Relaxed point defects in B7AsP6 (R3m)

Each is one defect in a periodic cell, named by the atoms that it adds and removes. Nearby atoms may have rearranged, and its site needn't be the most stable one. Unless it was free, the lattice is the bulk crystal's, which may come from another functional.

One interstitial H atom (As32B224HP192, atomic moments summing to 0.6 μB), loosely relaxed in r2SCAN:
449
Lattice="-12.9156 0 0 -6.4578 -11.1852 0 -6.4578 3.7284 37.0539" pbc="T T T"
As -17.755 -8.385 2.076
As -14.53 -8.388 2.084
As -11.301 -8.389 2.081
As -8.075 -8.383 2.08
As -16.148 -5.592 2.083
As -12.918 -5.595 2.084
As -9.692 -5.588 2.083
As -6.461 -5.589 2.082
As -14.533 -2.803 2.075
As -11.308 -2.793 2.087
As -8.077 -2.794 2.085
As -4.847 -2.796 2.081
As -12.922 0.002 2.079
As -9.694 0.002 2.088
As -6.465 0.002 2.082
As -3.237 -0.001 2.079
B -16.143 -9.319 2.817
B -12.915 -9.319 2.815
B -9.685 -9.322 2.811
B -6.453 -9.314 2.798
B -14.533 -6.523 2.817
B -11.302 -6.525 2.815
B -8.076 -6.517 2.812
B -4.846 -6.522 2.815
B -12.918 -3.731 2.817
B -9.692 -3.723 2.817
B -6.46 -3.726 2.816
B -3.232 -3.728 2.815
B -11.31 -0.929 2.822
B -8.079 -0.93 2.818
B -4.853 -0.933 2.811
B -1.619 -0.941 2.797
As -19.357 -9.267 4.858
As -16.14 -9.317 4.89
As -12.913 -9.32 4.886
As -9.675 -9.328 4.879
As -17.76 -6.516 4.887
As -14.534 -6.523 4.89
As -11.302 -6.527 4.887
As -8.085 -6.501 4.882
As -16.151 -3.732 4.887
As -12.917 -3.734 4.89
As -9.7 -3.711 4.888
As -6.463 -3.726 4.887
As -14.579 -0.971 4.855
As -11.339 -0.913 4.891
As -8.1 -0.93 4.888
As -4.878 -0.935 4.881
B -17.743 -8.375 5.636
B -14.525 -8.388 5.636
B -11.291 -8.395 5.63
B -8.068 -8.362 5.617
B -16.148 -5.59 5.636
B -12.917 -5.598 5.635
B -9.7 -5.577 5.634
B -6.463 -5.589 5.634
B -14.533 -2.812 5.636
B -11.32 -2.775 5.642
B -8.08 -2.793 5.635
B -4.849 -2.796 5.633
B -9.72 0.007 5.644
B -6.484 0.004 5.635
B -3.261 -0.017 5.616
B -13.109 0.114 5.739
H -7.693 -10.495 6.317
P -17.749 -8.389 7.601
P -14.521 -8.391 7.599
P -11.291 -8.394 7.594
P -8.056 -8.399 7.586
P -16.139 -5.593 7.599
P -12.908 -5.596 7.598
P -9.68 -5.597 7.596
P -6.454 -5.594 7.597
P -14.524 -2.802 7.6
P -11.294 -2.799 7.607
P -8.069 -2.797 7.598
P -4.839 -2.797 7.597
P -9.677 -0.002 7.608
P -6.449 -0.002 7.597
P -3.208 -0.006 7.583
P -12.875 -0.02 7.663
B -9.674 -9.325 8.247
B -19.353 -9.326 8.274
B -16.134 -9.321 8.261
B -12.905 -9.322 8.256
B -17.752 -6.524 8.258
B -14.523 -6.526 8.258
B -11.292 -6.529 8.256
B -8.062 -6.531 8.255
B -16.139 -3.73 8.258
B -12.908 -3.732 8.26
B -9.68 -3.734 8.258
B -6.452 -3.729 8.257
B -14.51 -0.944 8.273
B -11.266 -0.946 8.287
B -8.059 -0.931 8.258
B -4.83 -0.934 8.255
P -16.136 -9.322 10.246
P -12.906 -9.323 10.241
P -9.676 -9.325 10.236
P -17.751 -6.525 10.244
P -14.522 -6.527 10.244
P -11.292 -6.528 10.241
P -8.064 -6.527 10.24
P -16.138 -3.731 10.244
P -12.908 -3.731 10.246
P -9.679 -3.731 10.244
P -6.451 -3.73 10.242
P -8.064 -0.933 10.244
P -4.835 -0.934 10.24
P -19.362 -9.319 10.253
P -14.524 -0.939 10.252
P -11.285 -0.938 10.26
B -17.75 -8.389 10.906
B -14.522 -8.391 10.901
B -11.292 -8.393 10.897
B -8.066 -8.391 10.901
B -16.137 -5.595 10.901
B -12.908 -5.596 10.901
B -9.679 -5.596 10.899
B -6.452 -5.595 10.9
B -14.524 -2.802 10.906
B -11.293 -2.802 10.908
B -8.066 -2.799 10.9
B -4.837 -2.798 10.9
B -12.907 -0.003 10.906
B -9.677 -0.001 10.908
B -6.45 -0.002 10.9
B -3.223 -0.002 10.901
P -17.751 -8.389 12.866
P -14.523 -8.391 12.864
P -11.293 -8.391 12.861
P -8.066 -8.391 12.863
P -16.138 -5.594 12.863
P -12.909 -5.595 12.864
P -9.68 -5.595 12.862
P -6.451 -5.594 12.862
P -14.524 -2.8 12.866
P -11.295 -2.801 12.867
P -8.066 -2.798 12.863
P -4.837 -2.798 12.862
P -12.908 -0.002 12.866
P -9.677 0 12.867
P -6.45 -0.002 12.862
P -3.223 -0.001 12.863
B -19.368 -7.459 13.514
B -16.138 -7.459 13.516
B -12.909 -7.46 13.514
B -9.681 -7.46 13.514
B -17.754 -4.663 13.513
B -14.524 -4.664 13.516
B -11.295 -4.665 13.516
B -8.067 -4.663 13.513
B -16.139 -1.867 13.514
B -12.91 -1.868 13.516
B -9.681 -1.867 13.515
B -6.452 -1.867 13.513
B -14.525 0.93 13.515
B -11.295 0.93 13.516
B -8.065 0.93 13.516
B -4.838 0.93 13.514
P -19.369 -7.458 15.478
P -16.139 -7.458 15.48
P -12.91 -7.459 15.479
P -9.682 -7.459 15.478
P -17.754 -4.662 15.478
P -14.525 -4.663 15.48
P -11.296 -4.663 15.48
P -8.067 -4.662 15.478
P -16.14 -1.866 15.478
P -12.911 -1.866 15.48
P -9.681 -1.866 15.479
P -6.453 -1.866 15.478
P -14.525 0.931 15.479
P -11.295 0.931 15.479
P -8.066 0.931 15.479
P -4.838 0.931 15.478
B -19.37 -9.323 16.129
B -16.14 -9.323 16.13
B -12.911 -9.323 16.13
B -9.683 -9.323 16.13
B -17.755 -6.527 16.129
B -14.526 -6.527 16.13
B -11.297 -6.528 16.13
B -8.069 -6.527 16.129
B -16.141 -3.731 16.129
B -12.911 -3.731 16.13
B -9.683 -3.731 16.129
B -6.454 -3.731 16.128
B -14.526 -0.934 16.129
B -11.297 -0.934 16.129
B -8.068 -0.934 16.129
B -4.84 -0.934 16.129
P -19.37 -9.322 18.094
P -16.141 -9.322 18.094
P -12.912 -9.322 18.094
P -9.683 -9.322 18.094
P -17.756 -6.526 18.094
P -14.526 -6.526 18.095
P -11.298 -6.526 18.095
P -8.069 -6.526 18.094
P -16.141 -3.729 18.094
P -12.912 -3.73 18.094
P -9.683 -3.73 18.094
P -6.455 -3.73 18.093
P -14.527 -0.933 18.094
P -11.298 -0.933 18.094
P -8.069 -0.933 18.093
P -4.84 -0.933 18.094
B -20.985 -8.391 18.744
B -17.757 -8.391 18.744
B -14.528 -8.391 18.744
B -11.299 -8.391 18.744
B -19.371 -5.594 18.743
B -16.142 -5.594 18.744
B -12.913 -5.595 18.744
B -9.684 -5.594 18.744
B -17.757 -2.798 18.743
B -14.528 -2.798 18.744
B -11.299 -2.798 18.743
B -8.07 -2.798 18.743
B -16.142 -0.002 18.744
B -12.913 -0.002 18.744
B -9.684 -0.002 18.743
B -6.456 -0.002 18.743
P -20.985 -8.39 20.708
P -17.756 -8.389 20.708
P -14.528 -8.39 20.708
P -11.298 -8.39 20.709
P -19.371 -5.593 20.708
P -16.142 -5.593 20.709
P -12.913 -5.593 20.709
P -9.684 -5.593 20.708
P -17.756 -2.797 20.708
P -14.527 -2.797 20.708
P -11.299 -2.797 20.708
P -8.07 -2.797 20.708
P -16.142 -0.001 20.708
P -12.913 -0.001 20.708
P -9.684 0 20.708
P -6.455 -0.001 20.708
B -19.372 -7.458 21.358
B -16.143 -7.458 21.358
B -12.914 -7.458 21.358
B -9.685 -7.458 21.358
B -17.758 -4.662 21.358
B -14.529 -4.662 21.358
B -11.3 -4.662 21.358
B -8.071 -4.662 21.358
B -16.143 -1.865 21.358
B -12.914 -1.865 21.358
B -9.685 -1.866 21.357
B -6.456 -1.866 21.357
B -14.529 0.931 21.358
B -11.3 0.931 21.358
B -8.071 0.931 21.358
B -4.842 0.931 21.358
P -22.6 -7.458 23.323
P -19.371 -7.457 23.323
P -16.143 -7.457 23.323
P -12.914 -7.457 23.323
P -20.986 -4.661 23.322
P -17.757 -4.661 23.323
P -14.528 -4.661 23.323
P -11.299 -4.661 23.323
P -19.371 -1.865 23.322
P -16.142 -1.865 23.322
P -12.914 -1.865 23.323
P -9.685 -1.865 23.322
P -17.757 0.932 23.323
P -14.528 0.932 23.323
P -11.3 0.932 23.323
P -8.07 0.932 23.322
B -20.987 -6.526 23.972
B -17.758 -6.526 23.972
B -14.529 -6.526 23.972
B -11.3 -6.526 23.972
B -19.373 -3.73 23.972
B -16.144 -3.73 23.972
B -12.915 -3.73 23.972
B -9.686 -3.73 23.972
B -17.758 -0.933 23.972
B -14.529 -0.933 23.973
B -11.3 -0.933 23.972
B -8.071 -0.933 23.972
B -16.144 1.863 23.972
B -12.915 1.863 23.973
B -9.686 1.863 23.972
B -6.457 1.863 23.972
P -20.987 -6.525 25.937
P -17.758 -6.525 25.937
P -14.529 -6.525 25.937
P -11.3 -6.525 25.937
P -19.372 -3.729 25.936
P -16.143 -3.729 25.937
P -12.915 -3.729 25.937
P -9.686 -3.729 25.936
P -17.758 -0.932 25.937
P -14.529 -0.932 25.937
P -11.3 -0.932 25.936
P -8.071 -0.932 25.936
P -16.143 1.864 25.937
P -12.915 1.864 25.937
P -9.686 1.864 25.937
P -6.457 1.864 25.936
B -20.988 -8.39 26.587
B -17.759 -8.39 26.587
B -14.53 -8.39 26.587
B -11.301 -8.39 26.587
B -19.373 -5.594 26.587
B -16.144 -5.594 26.587
B -12.915 -5.594 26.587
B -9.686 -5.594 26.587
B -17.759 -2.797 26.587
B -14.53 -2.797 26.587
B -11.301 -2.797 26.586
B -8.072 -2.797 26.586
B -16.144 -0.001 26.587
B -12.915 -0.001 26.587
B -9.686 -0.001 26.587
B -6.458 -0.001 26.587
P -22.602 -5.593 28.551
P -19.373 -5.593 28.551
P -16.144 -5.593 28.552
P -12.915 -5.593 28.551
P -20.987 -2.796 28.551
P -17.758 -2.796 28.551
P -14.529 -2.796 28.551
P -11.301 -2.796 28.551
P -19.373 0 28.551
P -16.144 0 28.552
P -12.915 0 28.552
P -9.686 0 28.551
P -17.758 2.796 28.552
P -14.53 2.796 28.552
P -11.3 2.796 28.552
P -8.072 2.796 28.551
B -22.603 -7.457 29.203
B -19.374 -7.458 29.202
B -16.145 -7.457 29.202
B -12.916 -7.458 29.202
B -20.988 -4.661 29.202
B -17.76 -4.661 29.202
B -14.53 -4.661 29.202
B -11.302 -4.661 29.202
B -19.374 -1.865 29.202
B -16.145 -1.865 29.202
B -12.916 -1.865 29.202
B -9.687 -1.865 29.202
B -17.76 0.931 29.203
B -14.531 0.932 29.203
B -11.302 0.931 29.202
B -8.073 0.931 29.202
P -22.602 -7.456 31.167
P -19.374 -7.457 31.167
P -16.145 -7.456 31.167
P -12.915 -7.457 31.167
P -20.988 -4.66 31.166
P -17.759 -4.66 31.167
P -14.53 -4.66 31.167
P -11.301 -4.66 31.167
P -19.373 -1.864 31.166
P -16.145 -1.864 31.166
P -12.916 -1.863 31.167
P -9.687 -1.864 31.166
P -17.759 0.932 31.167
P -14.531 0.933 31.167
P -11.302 0.932 31.167
P -8.072 0.932 31.167
B -20.989 -6.525 31.818
B -17.76 -6.525 31.818
B -14.531 -6.525 31.818
B -11.302 -6.525 31.818
B -19.375 -3.729 31.818
B -16.146 -3.729 31.818
B -12.917 -3.729 31.818
B -9.688 -3.729 31.818
B -17.76 -0.933 31.818
B -14.532 -0.932 31.818
B -11.302 -0.933 31.818
B -8.073 -0.933 31.818
B -16.146 1.864 31.818
B -12.917 1.864 31.818
B -9.688 1.864 31.818
B -6.459 1.864 31.818
P -24.218 -6.524 33.783
P -20.989 -6.524 33.782
P -17.761 -6.524 33.782
P -14.531 -6.524 33.783
P -22.603 -3.728 33.782
P -19.375 -3.728 33.782
P -16.146 -3.728 33.782
P -12.917 -3.727 33.782
P -20.989 -0.932 33.782
P -17.76 -0.931 33.782
P -14.532 -0.931 33.783
P -11.303 -0.931 33.782
P -19.375 1.865 33.783
P -16.146 1.865 33.782
P -12.918 1.865 33.783
P -9.689 1.864 33.782
B -22.604 -5.593 34.434
B -19.376 -5.593 34.434
B -16.147 -5.593 34.433
B -12.918 -5.592 34.433
B -20.99 -2.797 34.435
B -17.761 -2.796 34.433
B -14.533 -2.796 34.434
B -11.304 -2.796 34.433
B -19.375 -0.001 34.434
B -16.148 0 34.434
B -12.919 0 34.434
B -9.69 -0.001 34.433
B -17.762 2.796 34.434
B -14.534 2.796 34.434
B -11.304 2.796 34.434
B -8.075 2.796 34.433
P -22.604 -5.592 36.399
P -19.376 -5.592 36.399
P -16.147 -5.592 36.398
P -12.918 -5.591 36.398
P -20.99 -2.796 36.401
P -17.761 -2.796 36.399
P -14.533 -2.794 36.399
P -11.303 -2.795 36.398
P -19.376 0 36.399
P -16.148 0.002 36.401
P -12.919 0.001 36.4
P -9.69 -0.001 36.398
P -17.763 2.798 36.4
P -14.534 2.797 36.401
P -11.305 2.797 36.4
P -8.076 2.796 36.398
B -22.608 -7.456 37.039
B -19.38 -7.457 37.037
B -16.15 -7.457 37.035
B -12.921 -7.456 37.035
B -20.991 -4.661 37.038
B -17.762 -4.661 37.036
B -14.534 -4.659 37.036
B -11.302 -4.659 37.034
B -19.376 -1.865 37.038
B -16.149 -1.863 37.037
B -12.919 -1.864 37.037
B -9.69 -1.864 37.038
B -17.765 0.933 37.039
B -14.535 0.933 37.039
B -11.305 0.931 37.037
B -8.076 0.929 37.033
